Relaxed structures from a DFT study of an O vacancy holding one H in amorphous Ga-Zn oxide (Ga:Zn = 1:5)

They can include metastable forms and reference structures, such as a clean host or a free molecule. Learned potentials proposed many of the starting structures, and made any amorphous part.

A periodic cell (Ga12HO77Zn60, charge -1), relaxed in HSE06:
150
Lattice="12.428 0 0 0 12.428 0 0 0 12.428" pbc="T T T"
Zn 2.887 1.667 0.053
Zn 4.771 9.358 0.145
O 5.844 7.694 0.211
H 10.91 10.161 0.278
O 3.154 3.614 0.367
O 0.134 8.116 0.483
O 9.792 3.456 0.635
Zn 5.911 5.68 0.608
O 0.625 11.589 0.617
O 6.255 3.587 0.704
Zn 2.649 11.454 0.68
Zn 6.651 12.083 0.767
Zn 7.603 7.886 1.049
O 8.746 11.686 1.118
Zn 8.041 2.729 1.197
Zn 9.448 5.384 1.242
O 0.005 4.917 1.337
Zn 12.384 9.899 1.346
Zn 1.895 4.675 1.387
Ga 9.639 10.09 1.431
O 7.715 6.005 1.636
O 2.288 6.865 1.648
O 3.789 10.098 1.648
O 2.508 0.773 1.743
Zn 4.679 3.541 1.94
Zn 11.198 3.554 2.007
Zn 0.275 6.831 1.958
Zn 0.612 0.518 2.079
O 8.33 9.114 2.44
O 5.141 5.37 2.487
Zn 2.688 8.702 2.468
O 6.303 12.287 2.645
O 12.174 2.157 2.82
Zn 8.334 0.094 2.876
O 8.087 2.083 2.999
Zn 3.478 6.101 3.07
O 1.013 9.479 3.057
Zn 4.877 10.992 3.074
O 10.02 4.634 3.223
O 2.428 4.412 3.265
Zn 6.893 5.544 3.433
Zn 3.276 1.042 3.526
O 11.715 7.044 3.516
Ga 10.96 10.788 3.548
O 4.673 2.493 3.596
O 0.022 12.036 3.741
Zn 6.343 1.558 3.876
Zn 0.923 3.292 3.952
O 3.583 7.796 3.961
Ga 7.731 9.003 4.102
Zn 11.178 1.072 4.159
Zn 1.691 11.007 4.236
O 3.501 11.717 4.21
O 9.679 12.082 4.181
Zn 8.898 3.318 4.333
O 6.08 9.893 4.321
Ga 11.001 5.661 4.436
O 6.994 7.291 4.387
Zn 0.046 8.455 4.599
Zn 3.479 3.572 4.773
Zn 5.279 8.114 4.803
O 2.132 2.028 4.856
O 7.411 4.393 4.939
O 11.269 9.888 5.134
O 12.275 4.431 5.159
O 7.057 0.623 5.429
O 10.135 2.101 5.394
Zn 6.397 11.321 5.564
Zn 2.686 8.162 5.67
O 8.556 9.043 5.739
O 10.144 6.427 5.845
O 1.883 9.911 5.836
Zn 8.937 0.548 5.939
Zn 8.329 6.966 5.878
O 0.988 7.325 5.977
O 2.942 4.554 6.321
Zn 1.187 5.382 6.342
Ga 10.001 9.947 6.432
Zn 11.444 3.13 6.48
O 4.404 7.912 6.549
Zn 1.966 1.501 6.659
Zn 7.032 4.342 6.827
O 7.177 6.401 7.299
O 5.982 10.789 7.329
O 9.198 11.432 7.262
Ga 1.898 10.677 7.439
O 1.144 12.316 7.411
Zn 5.131 6.426 7.478
O 10.207 4.08 7.555
O 0.545 2.61 7.687
Zn 10.603 5.91 7.678
O 7.651 2.718 7.783
Zn 0.338 7.78 7.752
O 11.051 9.199 7.818
O 3.576 1.53 7.941
Zn 3.652 3.694 7.9
Zn 4.96 9.244 7.875
O 5.342 4.603 7.981
Zn 4.598 12.205 8.036
O 0.169 5.834 8.088
Zn 12.217 0.91 8.377
O 3.516 10.588 8.362
O 10.335 1.406 8.47
Ga 9.307 2.922 8.562
Zn 7.434 10.99 8.629
O 1.222 9.391 8.732
Zn 6.481 1.791 8.893
O 9.395 6.672 8.994
Ga 7.407 7.208 8.984
O 5.484 7.743 9.043
Zn 0.531 4.117 9.089
Zn 9.905 12.097 9.06
Zn 9.786 8.515 9.266
O 7.911 9.031 9.311
Ga 12.007 10 9.317
O 5.99 0.03 9.371
Zn 2.539 1.732 9.55
O 2.553 3.777 9.568
O 11.836 11.757 9.662
Zn 5.947 4.698 9.905
Zn 2.813 9.83 10.101
O 5.645 2.854 10.218
O 9.087 3.499 10.308
O 8.602 11.488 10.277
O 7.24 6.011 10.403
O 11.288 8.789 10.398
Zn 9.128 5.486 10.572
O 11.897 3.784 10.68
Zn 4.965 7.325 10.854
Zn 4.988 11.957 10.975
O 1.608 1.299 11.061
Ga 3.003 4.625 11.17
O 4.629 5.449 11.242
Zn 7.838 9.874 11.183
O 3.363 8.427 11.301
O 3.251 11.228 11.293
Zn 0.054 0.183 11.443
Ga 10.472 2.875 11.373
O 1.582 5.748 11.444
O 10.763 1.108 11.666
Zn 9.09 0.187 11.835
Zn 12.145 5.299 11.83
Ga 5.982 2.26 11.875
O 10.319 6.111 12.046
O 6.178 10.635 11.955
Zn 10.764 8.045 12.06
Zn 1.923 7.506 12.18
O 4.748 0.992 12.294
O 7.52 1.302 12.31
O 8.95 8.842 12.405

A periodic cell (Ga12HO77Zn60, charge +1), relaxed in r2SCAN:
150
Lattice="12.428 0 0 0 12.428 0 0 0 12.428" pbc="T T T"
Zn 4.706 9.346 0.001
O 5.862 7.721 0.09
Zn 2.748 1.79 0.177
O 0.062 8.19 0.379
O 3.076 3.734 0.46
Zn 5.907 5.725 0.544
O 9.734 3.495 0.605
O 6.195 3.566 0.627
Zn 2.558 11.396 0.578
O 0.585 11.622 0.707
Zn 6.808 11.895 0.657
Zn 7.633 7.932 0.878
Zn 9.401 5.398 1.017
Zn 7.99 2.679 1.112
O 12.302 4.994 1.338
Ga 9.613 10.062 1.331
O 8.705 11.723 1.313
Zn 12.061 9.967 1.351
Zn 1.748 4.739 1.485
O 3.676 10.002 1.543
O 7.724 6.043 1.552
O 2.183 6.857 1.611
O 2.72 0.677 1.769
Zn 4.618 3.683 1.854
Zn 11.191 3.479 1.957
Zn 0.145 7.015 1.956
Zn 0.741 0.499 2.149
O 5.98 12.244 2.335
O 5.139 5.476 2.449
Zn 2.533 8.692 2.429
O 8.357 9.079 2.351
Zn 4.364 0.844 2.842
O 8.139 2.104 2.916
O 12.148 2.051 2.856
O 0.842 9.503 2.859
Zn 4.87 10.67 2.872
Zn 3.412 6.093 3.044
Zn 7.986 0.14 3.098
O 10.061 4.577 3.241
O 2.357 4.387 3.332
Zn 6.924 5.587 3.361
O 4.736 2.639 3.528
O 11.947 6.926 3.702
H 10.108 11.063 3.689
O 3.492 7.819 3.904
Zn 0.907 3.163 4.017
Ga 7.713 9.01 4.015
O 0.462 12.165 4.044
Zn 6.546 2.378 4.148
Zn 11.191 0.811 4.215
Zn 9.081 3.241 4.237
O 6.049 9.837 4.183
O 9.748 11.748 4.276
O 4.065 11.933 4.323
Ga 11.108 5.492 4.421
O 7.05 7.266 4.394
Ga 0.493 10.348 4.419
Zn 2.318 0.093 4.659
Zn 5.248 8.061 4.712
Zn 3.438 3.468 4.768
O 7.323 4.132 4.804
O 7.066 0.639 4.942
O 2.112 1.96 5.061
Zn 5.84 11.594 5.242
O 10.13 1.957 5.349
O 12.303 4.305 5.273
O 11.418 9.794 5.301
Zn 11.773 7.913 5.368
Zn 2.537 8.098 5.579
O 8.687 9.122 5.583
O 1.924 10.029 5.606
O 10.348 6.529 5.839
Zn 8.481 7.122 5.892
Ga 9.855 10.46 6.139
Zn 8.536 1.021 6.203
O 0.986 7.287 6.343
O 2.937 4.406 6.389
O 4.318 7.838 6.432
Zn 11.396 2.99 6.533
Zn 1.211 5.278 6.471
Zn 7.143 4.333 6.762
Zn 1.994 1.674 6.974
O 5.738 10.832 6.998
O 7.236 6.381 7.148
O 8.751 11.705 7.068
O 9.977 4.07 7.323
Zn 5.14 6.383 7.332
Ga 1.848 10.64 7.335
O 1.127 12.296 7.256
O 7.751 2.437 7.514
Zn 10.676 5.794 7.715
Zn 4.874 9.224 7.695
O 0.452 2.577 7.798
O 5.452 4.583 7.882
O 10.638 10.167 7.934
Zn 3.763 3.655 7.977
Zn 4.541 12.164 7.956
O 3.658 1.5 8.086
Zn 7.289 10.908 8.206
O 0.179 5.631 8.258
Zn 0.632 7.485 8.327
O 3.448 10.535 8.285
O 10.359 1.333 8.429
Zn 12.282 0.827 8.508
Ga 9.334 2.856 8.508
O 1.164 9.363 8.618
Zn 6.589 1.604 8.785
O 9.418 6.805 8.799
Ga 7.402 7.28 8.821
O 5.475 7.743 8.886
Zn 9.776 8.685 8.931
Zn 9.8 11.974 8.869
O 7.855 9.143 9.065
O 6.069 12.279 9.223
Zn 0.682 3.925 9.267
Ga 11.998 10.117 9.27
O 2.698 3.709 9.657
Zn 6.043 4.762 9.815
O 12.046 11.818 9.818
Zn 3 1.656 9.945
O 6.164 2.913 10.033
O 11.416 8.569 10.025
Zn 2.813 9.811 10.024
O 9.167 3.573 10.189
O 7.291 6.131 10.28
Zn 9.166 5.577 10.395
O 8.821 11.505 10.394
Zn 5 7.325 10.727
O 11.949 3.762 10.772
Zn 5.022 11.944 10.88
Zn 7.837 9.947 10.952
O 1.573 1.387 11.148
Ga 3.02 4.697 11.214
O 4.705 5.429 11.194
O 3.338 8.364 11.179
O 1.571 5.818 11.311
O 3.308 11.158 11.263
Ga 10.466 2.905 11.364
Zn 0.048 0.282 11.538
O 4.426 1.328 11.531
Ga 5.982 2.299 11.711
O 10.762 1.177 11.816
Zn 12.156 5.358 11.806
Zn 10.776 8.09 11.806
O 6.162 10.595 11.814
Zn 9.144 0.191 11.923
O 10.316 6.161 11.882
Zn 1.869 7.553 12.143
O 9.005 8.963 12.227
O 7.407 1.228 12.268

A periodic cell (Ga12HO77Zn60, charge +1), relaxed in HSE06:
150
Lattice="12.428 0 0 0 12.428 0 0 0 12.428" pbc="T T T"
Zn 4.712 9.33 0.037
O 5.87 7.719 0.098
Zn 2.723 1.788 0.168
O 0.076 8.189 0.404
O 3.071 3.73 0.459
O 9.739 3.469 0.597
O 6.186 3.57 0.626
Zn 5.915 5.727 0.55
Zn 2.557 11.391 0.577
O 0.579 11.624 0.699
Zn 6.79 11.897 0.665
Zn 7.64 7.922 0.898
Zn 7.979 2.666 1.096
Zn 9.415 5.373 1.051
O 8.696 11.71 1.197
O 12.314 4.984 1.342
Ga 9.596 10.07 1.31
Zn 12.065 9.965 1.362
Zn 1.763 4.749 1.488
O 7.734 6.037 1.56
O 2.191 6.863 1.625
O 3.68 10.007 1.563
O 2.732 0.672 1.763
Zn 11.198 3.473 1.947
Zn 4.619 3.686 1.86
Zn 0.157 6.998 1.96
Zn 0.762 0.484 2.153
Zn 2.525 8.703 2.45
O 8.341 9.105 2.355
O 5.997 12.236 2.357
O 5.14 5.476 2.45
O 12.169 2.053 2.833
Zn 4.371 0.834 2.857
O 8.117 2.115 2.905
O 0.834 9.508 2.889
Zn 4.877 10.675 2.903
Zn 3.422 6.106 3.046
Zn 8.004 0.152 3.081
O 10.064 4.57 3.232
O 2.368 4.394 3.334
Zn 6.921 5.587 3.363
O 4.742 2.631 3.524
H 10.072 11.123 3.549
O 11.897 6.931 3.68
O 3.507 7.829 3.907
Zn 0.918 3.158 4.01
Ga 7.721 9.008 4.02
O 0.47 12.173 4.045
Zn 11.161 0.826 4.139
O 9.714 11.863 4.054
Zn 6.546 2.367 4.163
Zn 9.07 3.238 4.227
O 6.065 9.839 4.207
O 4.076 11.93 4.346
Ga 11.1 5.489 4.416
O 7.056 7.267 4.392
Ga 0.472 10.371 4.432
Zn 2.322 0.087 4.667
Zn 5.259 8.07 4.72
Zn 3.44 3.461 4.762
O 7.32 4.129 4.809
O 7.072 0.651 4.975
O 2.12 1.955 5.057
O 10.139 1.965 5.332
O 12.302 4.306 5.25
Zn 11.761 7.92 5.333
O 11.384 9.818 5.29
Zn 5.869 11.59 5.277
Zn 2.558 8.129 5.577
O 8.694 9.097 5.584
O 1.895 10.041 5.623
O 10.352 6.525 5.833
Zn 8.478 7.106 5.893
Zn 8.576 0.991 6.199
O 0.994 7.291 6.294
Ga 9.865 10.354 6.252
O 2.94 4.399 6.386
Zn 1.214 5.27 6.441
O 4.333 7.858 6.438
Zn 11.398 2.988 6.521
Zn 7.137 4.322 6.767
Zn 2 1.685 6.971
O 5.804 10.851 7.052
O 8.827 11.68 7.075
O 7.245 6.378 7.163
O 9.996 4.069 7.323
Zn 5.156 6.402 7.346
O 1.148 12.295 7.28
Ga 1.853 10.64 7.351
O 7.766 2.43 7.522
Zn 10.685 5.794 7.71
Zn 4.926 9.237 7.695
O 0.463 2.588 7.788
O 5.449 4.59 7.879
Zn 3.763 3.66 7.979
O 10.658 10.056 7.964
Zn 4.545 12.161 7.97
O 3.652 1.506 8.085
O 0.203 5.641 8.234
Zn 0.699 7.477 8.261
O 3.457 10.52 8.274
Zn 7.34 10.983 8.322
O 10.38 1.345 8.403
Zn 12.299 0.838 8.496
Ga 9.346 2.856 8.496
O 1.169 9.352 8.626
Zn 6.584 1.639 8.796
O 9.431 6.775 8.817
Ga 7.408 7.267 8.836
O 5.479 7.738 8.895
Zn 9.889 11.978 8.887
Zn 9.768 8.646 9.042
O 7.855 9.111 9.099
O 6.03 12.328 9.248
Zn 0.68 3.934 9.261
Ga 12.008 10.077 9.294
O 2.697 3.719 9.663
Zn 6.026 4.776 9.817
O 11.977 11.796 9.787
Zn 2.993 1.672 9.95
O 6.145 2.933 10.045
Zn 2.843 9.813 10.029
O 11.405 8.591 10.112
O 9.167 3.563 10.175
O 7.291 6.125 10.289
O 8.682 11.524 10.26
Zn 9.163 5.564 10.41
Zn 4.997 7.326 10.738
O 11.934 3.763 10.762
Zn 5 11.957 10.898
Zn 7.808 9.933 10.972
O 1.545 1.384 11.136
Ga 3.017 4.695 11.221
O 4.692 5.436 11.197
O 3.344 8.375 11.199
O 3.27 11.191 11.245
Ga 10.458 2.896 11.347
O 1.571 5.81 11.329
Zn 0.022 0.272 11.525
O 4.403 1.347 11.533
O 10.71 1.148 11.719
Ga 5.955 2.315 11.712
Zn 9.074 0.185 11.828
Zn 12.151 5.341 11.816
O 6.13 10.599 11.822
O 10.308 6.148 11.911
Zn 10.776 8.074 11.868
Zn 1.871 7.544 12.151
O 8.989 8.957 12.226
O 7.368 1.232 12.252

A periodic cell (Ga12HO77Zn60, charge +1), relaxed in r2SCAN:
150
Lattice="12.428 0 0 0 12.428 0 0 0 12.428" pbc="T T T"
Zn 4.691 9.381 0.023
Zn 2.694 1.805 0.135
O 5.867 7.73 0.134
O 0.047 8.099 0.349
O 3.042 3.733 0.481
O 9.724 3.469 0.618
O 6.131 3.581 0.643
Zn 5.867 5.721 0.579
Zn 2.663 11.471 0.644
O 0.683 11.75 0.604
Zn 6.6 11.954 0.648
Zn 7.61 7.894 0.939
Zn 0.016 9.968 0.915
Zn 7.933 2.748 1.101
Zn 9.402 5.387 1.07
O 8.506 11.802 1.348
O 12.293 5.078 1.379
Zn 1.737 4.779 1.509
Ga 9.293 10.154 1.494
O 7.717 6.017 1.597
O 3.707 10.014 1.615
O 2.221 6.861 1.653
O 2.722 0.741 1.759
Zn 4.566 3.666 1.914
Zn 11.211 3.554 1.962
Zn 0.783 0.541 2.135
Zn 0.216 7.139 2.061
O 10.929 10.397 2.185
O 5.782 12.318 2.328
O 5.127 5.464 2.481
Zn 2.618 8.704 2.545
O 8.2 9.037 2.455
O 0.876 9.415 2.734
O 12.233 2.151 2.794
O 8.055 2.189 2.914
Zn 7.643 0.283 2.971
Zn 4.803 10.716 3.006
Zn 4.111 0.864 3.108
Zn 3.413 6.085 3.119
O 2.409 4.369 3.333
O 10.072 4.624 3.271
Zn 6.891 5.581 3.401
O 4.744 2.64 3.61
Ga 12.056 10.337 3.676
O 12.002 6.997 3.801
O 0.276 12.081 3.915
Zn 0.967 3.187 4.042
O 3.445 7.772 4.031
Zn 6.536 2.403 4.25
Zn 9.077 3.265 4.224
Ga 7.635 8.973 4.156
Zn 11.461 1.042 4.262
O 5.997 9.834 4.286
Ga 11.127 5.552 4.454
O 6.992 7.227 4.481
O 3.992 11.902 4.485
Zn 3.402 3.38 4.805
O 7.334 4.139 4.849
Zn 5.194 8.045 4.813
O 7.121 0.57 4.924
O 2.072 1.777 4.929
Zn 2.063 12.006 5.026
O 10.138 1.883 5.255
O 12.302 4.317 5.272
O 11.271 9.825 5.258
Zn 5.802 11.579 5.358
Zn 11.9 7.984 5.485
Zn 2.493 8.228 5.703
O 8.618 9.052 5.716
O 1.94 10.078 5.753
O 10.373 6.562 5.885
Zn 8.484 7.046 5.953
Zn 8.595 0.938 6.238
O 2.821 4.242 6.422
Ga 9.876 10.205 6.441
Zn 11.388 3.004 6.528
O 4.296 7.877 6.539
Zn 1.182 5.284 6.566
O 0.983 7.323 6.554
Zn 7.143 4.343 6.803
Zn 2.078 1.771 6.864
O 5.861 10.843 7.126
O 8.872 11.633 7.097
O 1.264 12.329 7.125
O 9.891 4.038 7.223
O 7.216 6.365 7.209
Zn 5.144 6.427 7.396
O 7.714 2.399 7.478
Ga 1.817 10.608 7.482
O 0.481 2.589 7.737
Zn 10.672 5.716 7.712
Zn 4.902 9.268 7.777
O 5.422 4.607 7.9
Zn 3.76 3.667 8.016
Zn 4.552 12.166 7.977
O 3.7 1.529 8.062
O 10.724 9.98 8.101
O 10.355 1.341 8.231
Zn 12.341 0.821 8.303
O 0.132 5.516 8.287
O 3.483 10.567 8.382
Zn 7.392 10.998 8.416
Ga 9.309 2.825 8.458
Zn 0.451 7.452 8.533
Zn 6.52 1.665 8.769
O 9.375 6.658 8.809
Ga 7.405 7.258 8.893
O 1.18 9.462 8.867
Zn 10.002 11.976 8.933
O 5.507 7.763 8.954
Zn 9.852 8.491 8.959
O 7.953 9.071 9.18
Zn 0.655 3.856 9.302
O 6.051 12.351 9.272
O 11.977 11.905 9.617
O 2.684 3.707 9.676
Ga 12.017 10.03 9.717
Zn 5.993 4.8 9.839
Zn 2.996 1.655 9.897
O 11.562 8.155 9.899
O 6.167 2.958 10.049
Zn 2.796 9.794 10.097
O 9.182 3.512 10.153
O 8.683 11.542 10.245
Zn 9.13 5.493 10.422
O 7.275 6.115 10.362
Zn 5.001 7.337 10.778
O 11.96 3.712 10.852
Zn 5.024 11.943 10.862
Zn 7.893 9.912 11.008
O 1.562 1.37 11.078
Ga 2.995 4.687 11.235
O 4.672 5.438 11.229
O 3.347 8.338 11.241
O 1.545 5.799 11.321
Zn 0.005 0.294 11.403
Ga 10.45 2.866 11.377
H 11.793 10.172 11.366
O 3.423 11.062 11.379
O 4.38 1.338 11.498
O 10.655 1.096 11.711
Ga 5.904 2.337 11.71
Zn 8.96 0.239 11.808
Zn 12.137 5.351 11.84
Zn 10.796 8.005 11.755
O 6.208 10.575 11.817
O 10.264 6.118 11.904
Zn 1.913 7.492 12.187
O 7.321 1.258 12.282
O 9.116 9.036 12.371

A periodic cell (Ga12HO77Zn60, charge +1), relaxed in HSE06:
150
Lattice="12.428 0 0 0 12.428 0 0 0 12.428" pbc="T T T"
Zn 4.686 9.391 0.024
Zn 2.711 1.807 0.131
O 5.869 7.74 0.129
O 0.05 8.109 0.351
O 3.048 3.734 0.478
O 9.724 3.477 0.609
O 6.137 3.58 0.647
Zn 5.871 5.734 0.58
Zn 2.665 11.466 0.643
O 0.685 11.735 0.604
Zn 6.621 11.956 0.665
Zn 7.608 7.902 0.941
Zn 0.009 9.966 0.946
Zn 9.4 5.393 1.043
Zn 7.939 2.744 1.105
O 12.298 5.073 1.378
O 8.521 11.801 1.36
Zn 1.745 4.785 1.504
Ga 9.292 10.15 1.5
O 7.725 6.026 1.594
O 3.701 10.006 1.625
O 2.216 6.863 1.659
O 2.726 0.738 1.752
Zn 4.577 3.673 1.916
Zn 11.206 3.557 1.961
Zn 0.794 0.529 2.136
Zn 0.212 7.126 2.055
O 10.919 10.395 2.203
O 5.788 12.311 2.338
O 5.129 5.471 2.476
O 8.195 9.045 2.46
Zn 2.607 8.704 2.557
O 12.238 2.15 2.783
O 0.864 9.408 2.757
O 8.053 2.187 2.917
Zn 7.645 0.284 2.982
Zn 4.803 10.719 3.007
Zn 4.113 0.86 3.107
Zn 3.415 6.092 3.115
O 2.41 4.374 3.33
O 10.077 4.608 3.28
Zn 6.892 5.59 3.398
O 4.744 2.636 3.605
Ga 12.047 10.338 3.686
O 11.969 6.994 3.786
O 0.271 12.075 3.912
Zn 0.966 3.192 4.032
O 3.444 7.771 4.035
Zn 11.453 1.044 4.23
Zn 6.534 2.401 4.25
Zn 9.071 3.26 4.231
Ga 7.633 8.967 4.155
O 6.003 9.832 4.282
Ga 11.12 5.547 4.453
O 6.99 7.229 4.482
O 3.988 11.901 4.481
Zn 3.392 3.372 4.797
Zn 5.19 8.059 4.815
O 7.124 0.572 4.93
O 2.066 1.783 4.929
O 7.327 4.134 4.853
Zn 2.058 11.996 5.033
O 10.142 1.873 5.25
O 12.3 4.319 5.263
O 11.268 9.826 5.264
Zn 5.804 11.575 5.35
Zn 11.888 7.973 5.47
Zn 2.495 8.227 5.712
O 8.624 9.052 5.704
O 1.948 10.077 5.771
O 10.365 6.554 5.878
Zn 8.477 7.052 5.956
Zn 8.602 0.935 6.245
O 2.82 4.239 6.42
Ga 9.874 10.201 6.44
Zn 11.389 3.006 6.521
O 0.975 7.324 6.547
O 4.299 7.873 6.539
Zn 1.178 5.283 6.561
Zn 7.134 4.339 6.805
Zn 2.068 1.773 6.864
O 5.845 10.842 7.12
O 8.866 11.621 7.089
O 1.267 12.325 7.122
O 9.897 4.028 7.223
O 7.217 6.366 7.216
Zn 5.157 6.435 7.411
O 7.719 2.395 7.487
Ga 1.816 10.611 7.491
O 0.473 2.583 7.739
Zn 10.668 5.71 7.701
Zn 4.889 9.267 7.775
O 5.42 4.606 7.907
Zn 3.756 3.669 8.01
Zn 4.544 12.161 7.982
O 3.695 1.532 8.06
O 10.714 9.982 8.101
O 10.345 1.327 8.215
Zn 12.328 0.809 8.287
O 0.131 5.518 8.28
O 3.477 10.565 8.388
Zn 7.384 10.994 8.397
Ga 9.317 2.817 8.451
Zn 0.452 7.453 8.526
Zn 6.525 1.673 8.788
O 9.374 6.663 8.795
Ga 7.403 7.258 8.898
O 1.174 9.476 8.873
Zn 9.997 11.97 8.938
O 5.508 7.764 8.959
Zn 9.842 8.493 8.959
O 7.947 9.07 9.185
Zn 0.654 3.86 9.296
O 6.048 12.352 9.259
O 11.974 11.902 9.614
O 2.689 3.713 9.68
Ga 12.004 10.029 9.705
Zn 5.99 4.8 9.844
Zn 3.002 1.67 9.902
O 11.558 8.156 9.882
O 6.21 2.965 10.072
O 9.209 3.512 10.138
Zn 2.792 9.806 10.106
O 8.683 11.549 10.253
Zn 9.137 5.495 10.404
O 7.283 6.112 10.354
Zn 4.988 7.338 10.781
O 11.967 3.709 10.853
Zn 5.042 11.946 10.867
Zn 7.894 9.923 11.01
O 1.576 1.357 11.084
Ga 3 4.685 11.237
O 4.67 5.44 11.226
O 3.341 8.344 11.242
O 1.554 5.793 11.336
H 11.735 10.169 11.348
Zn 0.011 0.29 11.402
Ga 10.457 2.871 11.374
O 3.439 11.063 11.384
O 4.398 1.346 11.491
O 10.662 1.107 11.713
Ga 5.918 2.34 11.72
Zn 10.808 8.015 11.749
Zn 8.974 0.242 11.816
Zn 12.14 5.343 11.842
O 6.212 10.587 11.831
O 10.27 6.127 11.889
Zn 1.912 7.487 12.191
O 7.327 1.255 12.291
O 9.115 9.043 12.378

A periodic cell (Ga12HO77Zn60, charge +1), relaxed in r2SCAN:
150
Lattice="12.428 0 0 0 12.428 0 0 0 12.428" pbc="T T T"
O 5.717 7.643 0.133
Zn 2.841 1.841 0.213
O 3.129 3.789 0.483
Zn 5.87 5.654 0.54
O 6.225 3.555 0.639
Zn 2.656 11.506 0.552
O 9.772 3.495 0.66
O 0.675 11.75 0.733
Zn 6.82 11.951 0.719
Zn 7.489 7.825 0.823
O 10.901 9.186 1.091
Zn 0.199 9.923 1.099
Zn 8.028 2.655 1.155
Zn 9.434 5.4 1.152
Ga 9.27 9.968 1.199
O 8.775 11.711 1.196
O 12.334 5.06 1.429
Zn 1.751 4.652 1.491
O 3.711 10.055 1.525
O 7.699 5.991 1.577
O 2.151 6.923 1.625
O 2.797 0.725 1.782
Zn 4.671 3.635 1.876
Zn 11.225 3.494 2.011
Zn 0.846 0.543 2.248
Zn 0.376 6.916 2.34
O 8.066 9.072 2.266
O 6.029 12.248 2.436
O 5.115 5.446 2.458
Zn 2.673 8.737 2.468
O 12.135 2.041 2.889
O 0.88 9.335 2.867
Zn 4.861 10.707 2.896
Zn 4.322 0.836 2.999
O 8.111 2.068 2.956
Zn 3.404 6.05 3.059
Zn 8.005 0.099 3.232
O 10.046 4.594 3.264
O 2.286 4.413 3.375
Zn 6.894 5.554 3.382
O 4.726 2.657 3.567
O 11.755 6.991 3.81
O 3.458 7.752 3.946
Ga 7.563 8.966 3.962
O 0.418 12.086 4.011
Zn 11.072 0.688 4.124
Zn 0.851 3.131 4.088
Zn 6.532 2.382 4.211
Zn 9.084 3.212 4.238
O 5.93 9.807 4.231
O 9.606 11.794 4.17
O 6.964 7.224 4.425
Ga 0.417 10.27 4.362
O 3.959 11.919 4.394
Ga 11.03 5.49 4.523
Zn 3.393 3.448 4.775
O 7.342 4.128 4.828
Zn 5.182 8.034 4.794
Zn 2.175 12.4 4.979
O 6.953 0.682 5.072
O 2.087 1.932 5.051
O 10.148 1.954 5.338
O 12.262 4.309 5.316
Zn 5.743 11.612 5.272
O 8.639 9.109 5.434
O 11.379 9.812 5.364
Zn 11.672 7.933 5.527
Zn 2.484 8.055 5.61
O 1.832 9.951 5.605
Ga 9.701 10.612 5.621
O 10.29 6.513 5.947
Zn 8.442 7.156 5.881
Zn 8.558 1.003 6.174
O 2.868 4.302 6.439
O 0.933 7.24 6.366
Zn 1.175 5.239 6.531
O 4.254 7.784 6.498
Zn 11.383 2.935 6.554
Zn 7.221 4.303 6.797
O 8.779 11.624 6.948
Zn 2.04 1.812 6.991
O 5.693 10.78 6.994
O 1.241 12.3 7.044
O 7.306 6.357 7.196
Ga 1.773 10.578 7.343
O 10.008 4.041 7.392
Zn 5.219 6.388 7.367
O 7.814 2.408 7.541
Zn 4.824 9.199 7.736
O 0.445 2.55 7.839
Zn 10.662 5.772 7.808
O 5.494 4.57 7.878
Zn 3.803 3.681 8.021
Zn 4.506 12.144 7.967
O 3.664 1.514 8.123
Zn 7.306 10.841 8.056
O 10.789 10.25 8.167
O 0.182 5.617 8.326
O 3.4 10.529 8.258
O 10.41 1.259 8.424
Zn 0.68 7.452 8.358
Zn 12.339 0.735 8.452
Ga 9.386 2.792 8.56
O 1.164 9.302 8.674
Zn 9.791 11.875 8.713
Zn 6.626 1.557 8.773
Ga 7.491 7.295 8.85
O 9.493 6.862 8.911
O 5.554 7.745 8.881
Zn 9.88 8.75 8.967
O 7.908 9.162 8.992
O 6.068 12.247 9.183
Zn 0.67 3.888 9.317
Ga 12.072 10.137 9.497
O 2.693 3.76 9.662
Zn 6.106 4.747 9.803
O 0.136 11.829 9.845
Zn 3.006 1.675 9.963
O 6.284 2.901 10.022
Zn 2.783 9.857 10.028
O 9.241 3.576 10.221
O 7.331 6.132 10.306
O 11.434 8.632 10.297
O 8.829 11.557 10.315
Zn 9.205 5.581 10.474
Zn 5.061 7.297 10.701
Zn 7.727 10.065 10.816
O 11.994 3.836 10.871
Zn 5.032 11.983 10.854
O 3.468 8.406 11.091
O 1.617 1.572 11.217
Ga 3.029 4.725 11.217
O 4.736 5.392 11.155
O 3.295 11.242 11.215
Ga 10.521 2.931 11.421
O 1.611 5.894 11.4
Zn 0.147 0.388 11.54
O 4.474 1.37 11.523
Ga 6.046 2.31 11.699
Zn 9.179 0.211 11.84
O 10.813 1.182 11.768
O 6.137 10.672 11.847
Zn 12.184 5.443 11.882
Zn 10.505 8.147 11.89
O 10.331 6.195 11.998
Zn 2.037 7.625 12.138
O 8.656 8.929 12.102
O 7.45 1.236 12.288
H 1.026 8.936 12.371
Zn 4.732 9.369 12.397
